Relaxed crystal structures

Y2Hf4O11 (Cm), relaxed in PBE:
{"group": "Cm", "cell": {"a": 6.624, "b": 10.799, "c": 6.356, "beta": 108.26}, "sites": [["Hf", "2a", 0.01, 0, 0.03], ["Hf", "2a", 0.4555, 0, 0.4738], ["Y", "4b", 0.0137, 0.1857, 0.5194], ["Hf", "4b", 0.0322, 0.3349, 0.0225], ["O", "2a", 0.1064, 0, 0.3694], ["O", "2a", 0.6877, 0, 0.9632], ["O", "4b", 0.6559, 0.1367, 0.428], ["O", "4b", 0.0358, 0.1501, 0.8659], ["O", "4b", 0.8861, 0.3575, 0.6743], ["O", "2a", 0.3652, 0, 0.1208], ["O", "4b", 0.3434, 0.277, 0.1501]]}
